Relaxed structures: Be5Se2Te3

In Be5Se2Te3, every Be atom was replaced by Mg or Zn. Each began in the structure of Be5Se2Te3, and the atoms and the lattice relaxed within its symmetry.

Be5Se2Te3 (I-4m2), relaxed in PBEsol (our DFT code):
{"group": "I-4m2", "cell": {"a": 3.84, "c": 26.976}, "sites": [["Be", "2a", 0, 0, 0], ["Be", "4e", 0, 0, 0.1968], ["Be", "4e", 0, 0, 0.4098], ["Se", "4f", 0, 0.5, 0.0451], ["Te", "2c", 0, 0.5, 0.25], ["Te", "4f", 0, 0.5, 0.6437]]}

Be5Se2Te3 (I-4m2), relaxed in PBEsol+D3(BJ) (VASP):
{"group": "I-4m2", "cell": {"a": 3.801, "c": 26.687}, "sites": [["Be", "2a", 0, 0, 0], ["Be", "4e", 0, 0, 0.1968], ["Be", "4e", 0, 0, 0.4101], ["Se", "4f", 0, 0.5, 0.045], ["Te", "2c", 0, 0.5, 0.25], ["Te", "4f", 0, 0.5, 0.6436]]}

Be5Se2Te3 (I-4m2), relaxed in TM (VASP):
{"group": "I-4m2", "cell": {"a": 3.839, "c": 26.973}, "sites": [["Be", "2b", 0, 0, 0.5], ["Be", "4e", 0, 0, 0.0901], ["Be", "4e", 0, 0, 0.3032], ["Se", "4f", 0, 0.5, 0.5451], ["Te", "2d", 0, 0.5, 0.75], ["Te", "4f", 0, 0.5, 0.1437]]}

Be5Se2Te3 (I-4m2), relaxed in MS2 (VASP):
{"group": "I-4m2", "cell": {"a": 3.848, "c": 27.076}, "sites": [["Be", "2a", 0, 0, 0], ["Be", "4e", 0, 0, 0.1969], ["Be", "4e", 0, 0, 0.4096], ["Se", "4f", 0, 0.5, 0.0452], ["Te", "2c", 0, 0.5, 0.25], ["Te", "4f", 0, 0.5, 0.6438]]}

Mg5Se2Te3 (I-4m2), relaxed in r2SCAN (our DFT code):
{"group": "I-4m2", "cell": {"a": 4.444, "c": 30.976}, "sites": [["Mg", "2b", 0, 0, 0.5], ["Mg", "4e", 0, 0, 0.0883], ["Mg", "4e", 0, 0, 0.304], ["Se", "4f", 0, 0.5, 0.5439], ["Te", "2d", 0, 0.5, 0.75], ["Te", "4f", 0, 0.5, 0.1421]]}

Mg5Se2Te3 (I-4m2), relaxed in PBEsol (our DFT code):
{"group": "I-4m2", "cell": {"a": 4.433, "c": 30.811}, "sites": [["Mg", "2a", 0, 0, 0], ["Mg", "4e", 0, 0, 0.1959], ["Mg", "4e", 0, 0, 0.4118], ["Se", "4f", 0, 0.5, 0.0439], ["Te", "2c", 0, 0.5, 0.25], ["Te", "4f", 0, 0.5, 0.642]]}

Mg5Se2Te3 (I-4m2), relaxed in PBEsol+D3(BJ) (VASP):
{"group": "I-4m2", "cell": {"a": 4.392, "c": 30.295}, "sites": [["Mg", "2a", 0, 0, 0], ["Mg", "4e", 0, 0, 0.1958], ["Mg", "4e", 0, 0, 0.4122], ["Se", "4f", 0, 0.5, 0.0436], ["Te", "2c", 0, 0.5, 0.25], ["Te", "4f", 0, 0.5, 0.6417]]}

Mg5Se2Te3 (I-4m2), relaxed in HSE06 (our DFT code):
{"group": "I-4m2", "cell": {"a": 4.442, "c": 31.02}, "sites": [["Mg", "2a", 0, 0, 0], ["Mg", "4e", 0, 0, 0.196], ["Mg", "4e", 0, 0, 0.4114], ["Se", "4f", 0, 0.5, 0.0441], ["Te", "2c", 0, 0.5, 0.25], ["Te", "4f", 0, 0.5, 0.6423]]}

Zn5Se2Te3 (I-4m2), relaxed in r2SCAN (our DFT code):
{"group": "I-4m2", "cell": {"a": 4.21, "c": 29.496}, "sites": [["Se", "4f", 0, 0.5, 0.0451], ["Te", "2c", 0, 0.5, 0.25], ["Te", "4f", 0, 0.5, 0.6437], ["Zn", "2a", 0, 0, 0], ["Zn", "4e", 0, 0, 0.1968], ["Zn", "4e", 0, 0, 0.4094]]}

Zn5Se2Te3 (I-4m2), relaxed in PBEsol (our DFT code):
{"group": "I-4m2", "cell": {"a": 4.181, "c": 29.288}, "sites": [["Se", "4f", 0, 0.5, 0.0452], ["Te", "2c", 0, 0.5, 0.25], ["Te", "4f", 0, 0.5, 0.6438], ["Zn", "2a", 0, 0, 0], ["Zn", "4e", 0, 0, 0.1968], ["Zn", "4e", 0, 0, 0.4093]]}

Zn5Se2Te3 (I-4m2), relaxed in PBEsol+D3(BJ) (VASP):
{"group": "I-4m2", "cell": {"a": 4.137, "c": 28.945}, "sites": [["Se", "4f", 0, 0.5, 0.0452], ["Te", "2c", 0, 0.5, 0.25], ["Te", "4f", 0, 0.5, 0.6437], ["Zn", "2a", 0, 0, 0], ["Zn", "4e", 0, 0, 0.1968], ["Zn", "4e", 0, 0, 0.4094]]}

Zn5Se2Te3 (I-4m2), relaxed in TM (VASP):
{"group": "I-4m2", "cell": {"a": 4.181, "c": 29.261}, "sites": [["Se", "4f", 0, 0.5, 0.0451], ["Te", "2c", 0, 0.5, 0.25], ["Te", "4f", 0, 0.5, 0.6437], ["Zn", "2a", 0, 0, 0], ["Zn", "4e", 0, 0, 0.1969], ["Zn", "4e", 0, 0, 0.4095]]}

Zn5Se2Te3 (I-4m2), relaxed in MS2 (VASP):
{"group": "I-4m2", "cell": {"a": 4.191, "c": 29.335}, "sites": [["Se", "4f", 0, 0.5, 0.0454], ["Te", "2c", 0, 0.5, 0.25], ["Te", "4f", 0, 0.5, 0.6442], ["Zn", "2a", 0, 0, 0], ["Zn", "4e", 0, 0, 0.1971], ["Zn", "4e", 0, 0, 0.4088]]}

Zn5Se2Te3 (I-4m2), relaxed in HSE06 (our DFT code):
{"group": "I-4m2", "cell": {"a": 4.229, "c": 29.717}, "sites": [["Se", "4f", 0, 0.5, 0.5452], ["Te", "2d", 0, 0.5, 0.75], ["Te", "4f", 0, 0.5, 0.1438], ["Zn", "2b", 0, 0, 0.5], ["Zn", "4e", 0, 0, 0.0908], ["Zn", "4e", 0, 0, 0.3032]]}
